Relaxed structures from a DFT study of a regular In-O bond near the interface of amorphous Al2O3 on amorphous InGaZnO4

They can include metastable forms and reference structures, such as a clean host or a free molecule. Learned potentials proposed many of the starting structures, and made any amorphous part.

A reaction's end (Al52Ga20H3In20NO158Zn20), relaxed in r2SCAN:
274
Lattice="11 0 0 0 11 0 0 0 25.6374" pbc="T T T"
O 7.563 9.458 0.193
O 0.355 9.911 0.186
Ga 8.29 3.659 0.324
In 2.576 3.929 0.489
Zn 6.74 0.153 0.645
Zn 3.56 0.514 0.729
O 5.715 7.176 0.663
In 9.478 9.133 0.885
Ga 5.693 5.268 1.075
In 10.938 6.12 1.145
In 3.58 7.492 1.11
O 1.391 7.678 1.093
O 5.869 3.168 1.177
O 8.982 5.206 1.156
O 3.843 5.368 1.297
O 9.121 2.519 1.602
O 3.304 9.771 1.597
H 8.982 0.881 1.671
O 0.56 0.981 1.749
O 3.147 2.211 1.675
Zn 0.014 2.888 1.653
Zn 1.446 9.557 1.839
H 6.957 8.991 2.106
O 9.026 10.947 2.08
O 0.941 4.471 2.16
O 5.592 0.202 2.302
O 9.725 7.589 2.419
Ga 5.708 2.038 2.568
O 6.376 5.505 2.844
Zn 8.403 5.687 2.995
H 8.202 8.486 3.024
Ga 10.565 0.327 3.136
O 4.239 7.71 3.132
N 7.274 8.895 3.062
Ga 2.8 2.01 3.464
Zn 8.792 2.752 3.55
O 0.387 9.689 3.495
In 4.094 9.855 3.562
O 7.175 1.814 3.661
O 1.111 6.705 3.691
O 4.58 2.62 3.938
Ga 10.757 7.911 3.937
Zn 5.014 4.712 4.032
Ga 1.349 4.865 3.962
O 2.728 0.341 4.182
In 6.112 7.443 4.156
In 7.146 10.744 4.24
O 1.559 3.001 4.337
O 9.322 4.42 4.269
O 10.124 1.425 4.51
Zn 2.922 7.069 4.454
O 3.203 5.13 4.593
O 7.959 6.799 4.961
O 5.553 9.496 5.025
Zn 1.509 10.109 5.163
O 2.864 8.787 5.263
O 6.22 4.149 5.489
O 8.688 10.047 5.493
Ga 5.62 2.41 5.573
Zn 0.072 2.99 5.671
O 10.575 8.093 5.714
O 0.807 4.933 5.886
O 6.66 1.001 6.009
In 8.253 4.93 5.982
O 5.117 6.763 5.981
In 9.681 0.552 6.489
In 2.733 4.11 6.454
O 4.072 2.382 6.637
In 8.597 8.197 6.55
In 4.429 8.578 6.707
Zn 0.198 6.537 6.768
O 0.722 10.758 6.8
O 9.648 2.65 7.013
Zn 2.649 0.992 7.172
O 1.423 2.574 7.202
O 4.135 10.584 7.347
Zn 5.622 5.447 7.361
O 9.31 6.311 7.405
O 1.492 7.646 7.696
O 6.88 8.819 7.701
In 6.337 10.916 7.725
O 7.354 4.438 7.811
Ga 0.758 9.304 7.986
O 3.989 4.566 8.06
O 8.406 0.428 8.184
In 8.049 2.576 8.527
Ga 4.371 2.756 8.595
O 6.037 1.917 8.693
O 10.043 9.109 8.712
In 0.202 3.089 8.847
O 4.195 8.352 8.862
Zn 8.428 5.556 9.049
O 3.273 1.252 9.171
Ga 3.818 10.219 9.198
O 5.945 6.147 9.267
Zn 2.329 7.487 9.407
O 1.942 9.821 9.371
O 10.909 1.181 9.637
O 9.378 3.842 9.647
In 6.265 8.188 9.655
O 5.643 10.397 9.826
O 1.69 3.953 9.995
In 9.348 10.925 10.025
Zn 1.621 0.555 10.165
O 8.284 7.119 10.249
Ga 9.979 7.919 10.194
Ga 4.715 5.314 10.342
O 4.538 3.458 10.408
O 0.479 6.948 10.429
Zn 6.074 1.284 10.585
O 8.031 1.498 10.61
O 3.241 6.465 10.726
Ga 2.86 3.045 11.182
O 9.756 9.388 11.369
In 1.214 5.387 11.607
O 2.174 1.449 11.742
In 9.164 2.848 11.712
O 3.39 9.377 11.837
O 5.444 5.949 12.022
Zn 7.527 6.296 11.98
Ga 4.226 7.536 11.979
O 5.901 8.505 11.961
O 10.937 3.719 12.18
O 5.205 1.237 12.266
O 8.125 4.547 12.406
Zn 4.998 10.342 12.407
O 2.833 4.293 12.512
O 10.125 1.125 12.807
Ga 0.949 1.303 13.086
O 8.308 7.742 13.246
Ga 9.802 8.935 13.155
Ga 2.281 9.122 13.318
Zn 4.351 4.918 13.429
O 0.554 8.269 13.45
O 3.258 7.35 13.505
Ga 5.93 2.057 13.702
O 0.61 5.597 13.697
O 7.785 2.205 13.796
Ga 6.698 8.445 13.773
Al 0.004 3.993 13.932
O 1.526 10.766 13.912
O 5.869 3.862 14.019
Al 7.757 4.075 14.066
O 6.263 10.201 14.065
O 1.002 2.611 14.352
O 9.5 9.929 14.646
Al 0.66 6.984 14.688
In 9.303 1.058 14.803
O 9.471 3.854 14.847
O 7.475 5.586 15.047
O 3.129 9.247 15.092
O 5.739 7.616 15.218
O 4.138 5.707 15.347
Al 3.664 7.522 15.321
O 5.321 1.456 15.382
Al 1.962 10.45 15.644
O 10.225 7.24 15.656
Al 6.191 10.936 15.67
O 3.078 3.412 15.846
Al 5.836 5.688 15.828
O 1.998 6.786 15.772
Al 1.406 2.537 16.109
Al 2.49 5.064 16.115
Al 8.655 6.491 16.059
Al 9.843 8.979 16.133
O 7.828 0.303 16.231
O 2.256 1.011 16.304
O 10.539 1.875 16.444
Al 4.6 2.763 16.419
O 0.705 4.272 16.358
O 8.188 8.239 16.37
O 0.502 9.665 16.374
Al 9.845 3.579 16.677
O 5.751 4.099 16.776
O 5.543 9.759 16.796
Al 6.512 8.217 16.933
O 8.078 2.799 17.225
O 8.924 5.138 17.203
O 3.984 7.685 17.294
O 6.642 6.391 17.371
Al 7.286 4.309 17.622
O 2.75 10.179 17.708
Al 7.907 1.15 17.778
O 4.306 1.935 17.935
O 2.604 5.225 17.883
Al 4.211 9.326 17.854
Al 2.649 1.056 18.149
O 1.544 2.543 18.1
Al 1.013 9.583 18.08
Al 2.763 6.893 18.336
O 10.294 3.486 18.52
Al 1.135 4.322 18.498
O 10.178 9.082 18.505
O 1.389 7.952 18.57
O 6.493 0.532 18.651
Al 10.895 1.787 18.687
O 6.748 8.501 18.716
O 9.331 0.805 18.757
O 0.105 5.752 18.832
O 0.862 0.183 18.852
Al 7.208 6.785 19.142
Al 9.461 5.039 19.203
O 7.467 4.734 19.33
O 8.943 6.832 19.34
Al 10.699 7.427 19.253
Al 5.128 1.512 19.475
O 4.568 9.35 19.639
Al 9.498 10.286 19.641
Al 6.397 9.971 19.789
O 3.35 0.886 19.894
O 3.475 6.761 19.952
O 1.843 4.264 20.299
O 6.001 2.8 20.45
O 5.966 6.39 20.359
O 0.44 1.888 20.48
O 8.012 10.164 20.503
Al 0.982 0.177 20.73
Al 4.862 7.763 20.747
Al 6.168 4.621 20.777
O 2.082 9.741 20.842
O 5.589 0.353 20.886
O 9.784 4.695 20.928
Al 3.763 10.464 20.938
Al 2.95 5.46 21.015
O 0.123 7.452 20.982
O 10.457 10.333 21.083
Al 1.309 3.016 21.437
O 6.215 8.781 21.47
O 4.382 4.57 21.615
Al 6.612 1.662 21.809
Al 0.081 5.754 21.787
Al 1.686 8.146 21.751
O 3.632 8.233 22.013
O 1.847 6.261 22.144
Al 7.612 9.613 22.13
O 8.284 2.321 22.242
O 7.208 4.829 22.294
Al 8.896 4.168 22.377
O 2.7 2.455 22.468
O 1.018 0.43 22.552
O 0.442 3.955 22.627
O 3.874 10.923 22.739
Al 4.148 3.369 22.9
Al 10.633 10.214 22.874
O 7.014 0.099 23.012
O 9.072 9.059 22.993
O 5.62 2.398 23.117
O 9.809 5.904 23.075
Al 2.492 0.862 23.293
O 0.789 8.82 23.255
O 5.07 6.429 23.614
Al 4.166 7.884 23.631
Al 6.607 5.716 23.709
Al 9.3 7.43 23.722
Al 5.357 10.81 23.702
Al 8.704 1.682 23.863
O 10.012 0.505 24.201
O 9.318 3.51 24.211
O 7.615 7.12 24.194
O 5.38 9.111 24.233
Al 0.1 3.926 24.32
O 4.061 3.469 24.671
O 2.867 8.022 24.77
O 2.211 0.576 24.963
Al 5.715 2.64 25.011
Al 1.094 8.353 24.98
O 6.696 4.569 25.101
O 5.178 0.795 25.188
O 7.503 1.923 25.178
O 0.993 5.145 25.197
O 10.29 7.646 25.181
Al 6.56 8.171 25.164
O 0.599 2.578 25.348
Al 0.514 0.751 25.497

A reaction's end (Al52Ga20H3In20NO158Zn20), relaxed in r2SCAN:
274
Lattice="11 0 0 0 11 0 0 0 25.6374" pbc="T T T"
O 7.595 9.536 0.036
Ga 8.277 3.674 0.285
O 0.23 9.918 0.294
In 2.616 3.975 0.506
Zn 6.79 0.162 0.618
Zn 3.53 0.518 0.693
O 5.75 7.261 0.668
O 8.996 5.216 1.04
Ga 5.743 5.355 1.072
In 10.966 6.114 1.101
In 3.601 7.551 1.092
O 1.408 7.699 1.119
O 5.909 3.193 1.183
In 9.291 9.063 1.159
O 3.89 5.425 1.295
O 3.174 2.221 1.641
O 9.124 2.598 1.622
Zn 0.036 2.905 1.635
O 3.32 9.792 1.626
H 8.986 1.109 1.71
O 0.593 1.012 1.783
Zn 1.445 9.594 1.846
O 8.984 0.139 2.089
O 0.986 4.476 2.153
O 5.726 0.199 2.322
H 6.929 8.56 2.267
O 9.813 7.311 2.543
Ga 5.782 2.04 2.553
O 6.453 5.568 2.846
N 7.709 8.943 2.806
Zn 8.474 5.687 2.887
Ga 10.545 0.357 3.127
O 4.389 7.729 3.118
Ga 2.846 2.005 3.427
H 8.1 8.199 3.377
O 0.321 9.677 3.471
Zn 8.824 2.814 3.578
In 4.184 9.878 3.565
O 7.194 1.896 3.735
O 1.234 6.701 3.72
O 4.627 2.609 3.908
Ga 1.43 4.86 3.945
Zn 5.102 4.661 3.959
Ga 10.842 7.851 3.974
In 7.285 10.737 4.119
O 2.779 0.344 4.16
O 1.637 3.001 4.339
O 9.326 4.508 4.261
Zn 3.031 7.051 4.352
In 6.047 7.435 4.427
O 10.161 1.473 4.516
O 3.301 5.106 4.536
O 5.74 9.485 4.887
O 7.898 6.913 5.135
O 2.879 8.803 5.141
Zn 1.51 10.13 5.073
Ga 5.723 2.378 5.528
O 6.245 4.165 5.502
O 8.78 10.037 5.457
Zn 0.141 2.973 5.672
O 10.682 8.075 5.753
O 0.9 4.913 5.875
O 6.72 0.942 5.992
In 8.292 4.981 5.993
O 4.967 6.783 6.147
In 2.825 4.031 6.371
In 9.696 0.567 6.482
O 4.147 2.303 6.594
In 8.731 8.242 6.667
O 0.773 10.751 6.749
Zn 0.335 6.517 6.768
In 3.887 8.352 6.933
O 9.696 2.657 7.019
Zn 2.706 0.935 7.114
O 1.489 2.534 7.177
O 4.107 10.434 7.338
Zn 5.642 5.41 7.415
O 9.457 6.264 7.416
O 1.742 7.701 7.63
In 6.335 10.81 7.654
O 7.404 4.46 7.822
O 7.041 8.806 7.813
Ga 0.801 9.306 7.924
O 3.998 4.495 8.03
O 8.425 0.41 8.178
In 8.057 2.561 8.514
Ga 4.396 2.711 8.571
O 10.09 9.011 8.595
O 6.056 1.879 8.656
In 0.233 3.051 8.801
Zn 8.549 5.515 9.047
O 4.181 8.344 9.049
O 3.303 1.187 9.142
Ga 3.853 10.235 9.249
O 5.905 6.128 9.293
O 1.929 9.776 9.371
O 10.928 1.122 9.542
O 9.427 3.803 9.649
Zn 2.254 7.593 9.577
In 6.291 8.161 9.67
O 5.683 10.398 9.813
O 1.68 3.9 10.009
In 9.332 10.957 10.037
Zn 1.622 0.53 10.131
Ga 9.978 7.898 10.134
O 8.309 7.068 10.233
O 4.53 3.426 10.395
Ga 4.687 5.287 10.364
O 0.481 6.924 10.38
Zn 6.088 1.27 10.559
O 8.034 1.532 10.597
O 3.196 6.412 10.77
Ga 2.869 3.009 11.194
O 9.754 9.371 11.294
In 1.193 5.328 11.601
O 2.172 1.404 11.711
In 9.179 2.862 11.726
O 3.385 9.372 11.813
O 5.429 5.935 12.035
Zn 7.52 6.29 11.973
Ga 4.219 7.516 11.973
O 5.894 8.489 11.958
O 5.199 1.226 12.239
O 10.949 3.679 12.263
O 8.107 4.545 12.393
Zn 5 10.332 12.391
O 2.827 4.239 12.536
O 10.1 1.057 12.736
Ga 0.918 1.27 13.033
Ga 9.794 8.952 13.101
O 8.302 7.76 13.213
Ga 2.284 9.13 13.308
Zn 4.339 4.897 13.435
O 0.541 8.287 13.405
O 3.248 7.37 13.501
O 0.58 5.622 13.641
Ga 5.919 2.041 13.681
O 7.774 2.188 13.753
Ga 6.69 8.444 13.766
O 1.519 10.757 13.899
O 5.862 3.844 14.019
Al 0.054 4.003 14.055
Al 7.74 4.067 14.051
O 6.249 10.199 14.059
O 0.968 2.511 14.338
Al 0.645 6.998 14.641
O 9.483 9.945 14.596
In 9.302 1.078 14.773
O 9.427 3.809 14.836
O 7.462 5.592 15.029
O 3.12 9.253 15.095
O 5.733 7.618 15.216
O 4.12 5.712 15.337
Al 3.642 7.525 15.317
O 5.309 1.457 15.37
O 10.205 7.251 15.607
Al 1.945 10.452 15.637
O 1.972 6.795 15.739
Al 6.179 10.939 15.663
O 3.066 3.416 15.822
Al 5.822 5.701 15.818
Al 8.643 6.502 16.039
Al 1.402 2.533 16.078
O 0.66 4.279 16.078
Al 2.445 5.065 16.076
Al 9.827 8.989 16.067
O 7.82 0.321 16.213
O 2.243 1.01 16.303
Al 4.59 2.773 16.402
O 8.181 8.255 16.353
O 0.471 9.676 16.364
O 10.525 1.882 16.473
Al 9.813 3.587 16.659
O 5.738 4.113 16.769
O 5.527 9.761 16.789
Al 6.507 8.228 16.927
O 8.066 2.82 17.232
O 8.922 5.157 17.187
O 3.956 7.676 17.287
O 6.641 6.4 17.363
Al 7.274 4.335 17.616
O 2.727 10.177 17.698
Al 7.889 1.163 17.766
O 2.515 5.224 17.849
Al 4.186 9.322 17.841
O 4.286 1.95 17.92
Al 2.627 1.067 18.137
O 1.532 2.594 18.054
Al 0.984 9.595 18.076
Al 2.729 6.887 18.329
O 10.309 3.526 18.494
O 10.178 9.105 18.543
O 6.473 0.547 18.637
Al 10.874 1.801 18.627
Al 1.149 4.318 18.634
O 1.369 7.96 18.562
O 9.311 0.824 18.75
O 6.733 8.511 18.708
O 0.859 0.218 18.823
O 0.113 5.76 18.891
Al 7.197 6.799 19.142
Al 9.451 5.059 19.21
O 7.46 4.753 19.327
O 8.935 6.848 19.326
Al 10.689 7.451 19.272
Al 5.107 1.529 19.46
O 4.541 9.358 19.628
Al 9.469 10.311 19.645
Al 6.371 9.982 19.784
O 3.325 0.907 19.881
O 3.457 6.746 19.939
O 1.879 4.25 20.337
O 0.435 1.93 20.438
O 5.973 2.819 20.442
O 5.947 6.403 20.352
O 7.982 10.184 20.499
Al 0.958 0.213 20.711
Al 4.835 7.777 20.737
Al 6.15 4.636 20.779
O 2.051 9.769 20.844
O 5.558 0.368 20.87
O 9.759 4.726 20.943
Al 3.738 10.487 20.931
O 0.097 7.491 21.003
Al 2.943 5.486 21.056
O 10.431 10.38 21.077
Al 1.295 3.006 21.466
O 6.188 8.796 21.456
O 4.374 4.591 21.644
Al 6.59 1.673 21.798
Al 0.047 5.793 21.817
Al 1.649 8.184 21.775
O 3.597 8.245 22.001
Al 7.59 9.621 22.126
O 8.258 2.339 22.221
O 1.817 6.289 22.154
O 7.181 4.851 22.296
Al 8.868 4.186 22.385
O 0.989 0.481 22.525
O 2.684 2.466 22.504
O 0.428 3.975 22.626
O 3.848 10.947 22.736
Al 4.138 3.375 22.913
Al 10.593 10.248 22.868
O 6.992 0.121 22.993
O 9.057 9.074 22.968
O 5.603 2.398 23.119
O 9.796 5.948 23.105
Al 2.454 0.86 23.305
O 0.75 8.868 23.288
O 5.024 6.467 23.634
Al 4.118 7.924 23.632
Al 6.569 5.757 23.698
Al 5.337 10.851 23.698
Al 8.689 1.689 23.836
Al 9.283 7.474 23.771
O 9.994 0.521 24.174
O 9.307 3.518 24.178
O 7.578 7.157 24.161
O 5.335 9.149 24.213
Al 0.095 3.906 24.319
O 4.064 3.483 24.683
O 2.819 8.085 24.773
O 2.145 0.511 24.965
Al 5.71 2.66 25.022
Al 1.021 8.421 25.035
O 6.669 4.612 25.092
Al 6.555 8.243 25.121
O 5.168 0.818 25.203
O 7.503 1.955 25.163
O 1.023 5.114 25.184
O 0.551 2.548 25.342
O 10.236 7.681 25.262
Al 0.45 0.724 25.523

A reaction's end (Al52Ga20H3In20NO158Zn20), relaxed in r2SCAN:
274
Lattice="11 0 0 0 11 0 0 0 25.6374" pbc="T T T"
O 7.596 9.474 0.153
O 0.327 9.924 0.212
Ga 8.302 3.723 0.256
In 2.547 3.925 0.476
O 5.698 7.144 0.579
Zn 6.954 0.243 0.677
Zn 3.549 0.538 0.68
Ga 5.645 5.199 1.014
O 8.984 5.333 0.983
In 9.462 9.13 0.987
O 5.776 3.131 1.123
In 3.591 7.517 1.118
O 1.418 7.728 1.119
In 10.965 6.16 1.161
O 3.811 5.379 1.282
O 3.043 2.188 1.649
Zn 10.951 2.897 1.646
O 3.347 9.827 1.624
O 0.33 0.971 1.718
O 9.032 2.723 1.651
Zn 1.468 9.632 1.85
H 6.625 7.601 1.967
O 0.902 4.478 2.174
O 5.851 0.235 2.371
H 6.974 9.129 2.406
O 9.761 7.566 2.474
O 8.757 10.578 2.471
Ga 5.779 2.088 2.572
O 6.407 5.363 2.736
N 7.085 8.165 2.694
Zn 8.361 5.445 2.814
H 8.084 7.954 2.756
Ga 10.335 0.28 3.092
O 4.332 7.734 3.141
Ga 2.837 2.045 3.456
O 0.396 9.736 3.494
Zn 8.862 2.808 3.585
In 4.198 9.908 3.562
O 1.117 6.722 3.703
O 7.128 2.086 3.833
O 4.597 2.675 3.897
Zn 5.035 4.757 3.962
Ga 1.357 4.88 3.961
Ga 10.781 7.96 3.969
O 2.835 0.39 4.197
O 1.589 3.014 4.342
O 9.297 4.548 4.269
Zn 2.933 7.105 4.333
In 7.332 10.964 4.257
O 10.084 1.442 4.501
O 3.229 5.159 4.549
In 6.062 7.57 4.531
O 5.806 9.654 4.846
Zn 1.532 10.204 5.069
O 2.887 8.845 5.159
O 7.863 6.941 5.288
Ga 5.73 2.484 5.524
O 6.167 4.293 5.543
O 8.74 10.058 5.533
Zn 0.142 2.952 5.687
O 10.661 8.11 5.765
O 0.866 4.923 5.89
In 8.295 5.025 6.021
O 6.76 1.086 6.09
O 4.933 6.849 6.162
In 2.807 4.074 6.389
In 9.723 0.564 6.538
O 4.152 2.353 6.595
In 8.733 8.257 6.74
Zn 0.319 6.541 6.761
O 0.779 10.77 6.761
O 9.719 2.655 7.034
In 3.814 8.359 6.981
Zn 2.737 0.959 7.109
O 1.502 2.547 7.185
Zn 5.636 5.426 7.38
O 4.12 10.447 7.356
O 9.484 6.271 7.474
O 1.728 7.713 7.647
In 6.33 10.847 7.682
O 7.412 4.45 7.83
O 7.023 8.848 7.847
Ga 0.789 9.321 7.928
O 3.987 4.53 8.053
O 8.429 0.418 8.223
In 8.051 2.559 8.518
Ga 4.39 2.735 8.575
O 10.082 9.014 8.6
O 6.043 1.895 8.688
In 0.232 3.066 8.804
O 3.295 1.207 9.141
Zn 8.543 5.51 9.068
O 4.161 8.364 9.085
O 5.898 6.147 9.264
Ga 3.849 10.257 9.271
O 1.918 9.791 9.375
O 10.916 1.13 9.534
Zn 2.231 7.631 9.618
O 9.424 3.801 9.661
In 6.277 8.175 9.682
O 5.663 10.421 9.858
O 1.677 3.91 10.017
Zn 1.612 0.554 10.117
Ga 9.964 7.902 10.137
In 9.323 10.989 10.101
O 8.298 7.073 10.242
Ga 4.671 5.301 10.321
O 4.523 3.438 10.401
O 0.473 6.943 10.407
Zn 6.068 1.308 10.584
O 8.015 1.555 10.627
O 3.183 6.413 10.771
Ga 2.866 3.017 11.202
O 9.75 9.37 11.306
In 1.197 5.337 11.611
O 2.173 1.405 11.706
In 9.184 2.882 11.726
O 3.387 9.364 11.814
O 5.427 5.931 12.008
Zn 7.51 6.291 11.973
Ga 4.221 7.511 11.971
O 5.897 8.484 11.965
O 5.182 1.235 12.262
O 10.96 3.678 12.269
O 8.115 4.554 12.403
Zn 5.011 10.332 12.371
O 2.821 4.237 12.552
O 10.102 1.051 12.718
Ga 0.921 1.264 13.028
Ga 9.8 8.94 13.11
O 8.307 7.753 13.222
Ga 2.291 9.123 13.308
Zn 4.353 4.895 13.417
O 0.549 8.28 13.414
O 3.255 7.361 13.502
Ga 5.924 2.043 13.694
O 0.585 5.619 13.653
O 7.779 2.188 13.763
Ga 6.697 8.444 13.77
O 1.525 10.751 13.895
O 5.871 3.85 14.024
Al 0.066 3.997 14.059
Al 7.751 4.065 14.056
O 6.259 10.198 14.057
O 0.969 2.498 14.34
O 9.497 9.941 14.602
Al 0.655 6.995 14.653
In 9.309 1.071 14.768
O 9.439 3.801 14.839
O 7.475 5.584 15.035
O 3.127 9.245 15.094
O 5.74 7.609 15.214
O 4.129 5.702 15.334
Al 3.654 7.517 15.316
O 5.322 1.452 15.381
O 10.217 7.247 15.622
Al 1.953 10.447 15.629
O 1.985 6.787 15.747
Al 6.191 10.931 15.663
O 3.076 3.403 15.822
Al 5.831 5.687 15.813
Al 8.653 6.496 16.043
Al 1.414 2.52 16.078
O 0.674 4.266 16.085
Al 2.461 5.055 16.073
Al 9.837 8.985 16.079
O 7.832 0.311 16.213
O 2.257 0.999 16.305
Al 4.598 2.764 16.409
O 8.188 8.249 16.352
O 0.486 9.669 16.363
O 10.536 1.869 16.474
Al 9.823 3.573 16.658
O 5.745 4.104 16.772
O 5.539 9.752 16.788
Al 6.515 8.216 16.924
O 8.076 2.808 17.23
O 8.934 5.146 17.188
O 3.973 7.668 17.286
O 6.653 6.388 17.36
Al 7.284 4.324 17.612
O 2.743 10.168 17.705
Al 7.9 1.152 17.765
O 2.533 5.211 17.847
Al 4.201 9.313 17.843
O 4.297 1.939 17.926
Al 2.641 1.054 18.139
O 1.545 2.579 18.056
Al 1.002 9.585 18.072
Al 2.743 6.877 18.321
O 10.322 3.512 18.49
O 10.188 9.092 18.531
O 6.487 0.531 18.638
Al 10.886 1.788 18.624
Al 1.157 4.308 18.618
O 1.383 7.95 18.559
O 9.323 0.813 18.749
O 6.75 8.499 18.705
O 0.869 0.204 18.822
O 0.121 5.75 18.869
Al 7.21 6.787 19.137
Al 9.463 5.047 19.198
O 7.475 4.737 19.323
O 8.947 6.835 19.328
Al 10.701 7.437 19.262
Al 5.12 1.51 19.462
O 4.561 9.342 19.628
Al 9.487 10.299 19.64
Al 6.389 9.966 19.781
O 3.341 0.888 19.885
O 3.469 6.739 19.935
O 1.873 4.247 20.33
O 5.959 6.384 20.341
O 0.444 1.913 20.438
O 5.997 2.795 20.44
O 8.002 10.174 20.499
Al 0.979 0.198 20.706
Al 4.855 7.76 20.734
Al 6.164 4.617 20.766
O 2.071 9.753 20.835
O 5.574 0.346 20.873
O 9.784 4.701 20.928
Al 3.759 10.466 20.937
Al 2.961 5.468 21.04
O 0.118 7.467 20.992
O 10.453 10.358 21.071
O 6.215 8.773 21.449
Al 1.303 2.996 21.458
O 4.387 4.559 21.612
Al 6.603 1.648 21.795
Al 0.075 5.769 21.799
Al 1.679 8.165 21.755
O 3.623 8.238 21.999
O 1.843 6.273 22.147
Al 7.61 9.605 22.122
O 8.272 2.317 22.22
O 7.203 4.83 22.28
Al 8.883 4.163 22.362
O 1.008 0.462 22.525
O 2.701 2.446 22.469
O 0.45 3.966 22.628
O 3.872 10.923 22.749
Al 4.146 3.36 22.895
Al 10.627 10.226 22.859
O 7.01 0.095 22.999
O 9.077 9.059 22.976
O 5.609 2.373 23.11
O 9.818 5.916 23.09
Al 2.479 0.855 23.293
O 0.796 8.851 23.261
O 5.046 6.418 23.564
Al 4.156 7.882 23.622
Al 6.593 5.727 23.686
Al 9.306 7.443 23.746
Al 5.36 10.809 23.718
Al 8.696 1.68 23.838
O 10.005 0.513 24.176
O 9.309 3.516 24.172
O 7.605 7.128 24.164
O 5.379 9.102 24.207
Al 0.087 3.958 24.318
O 4.046 3.454 24.662
O 2.866 8.045 24.773
O 2.158 0.575 24.961
Al 5.696 2.594 24.995
Al 1.085 8.391 24.997
O 6.679 4.559 25.068
Al 6.578 8.201 25.135
O 5.2 0.769 25.217
O 7.515 1.926 25.165
O 0.997 5.162 25.201
O 10.298 7.676 25.203
O 0.564 2.598 25.346
Al 0.447 0.762 25.493
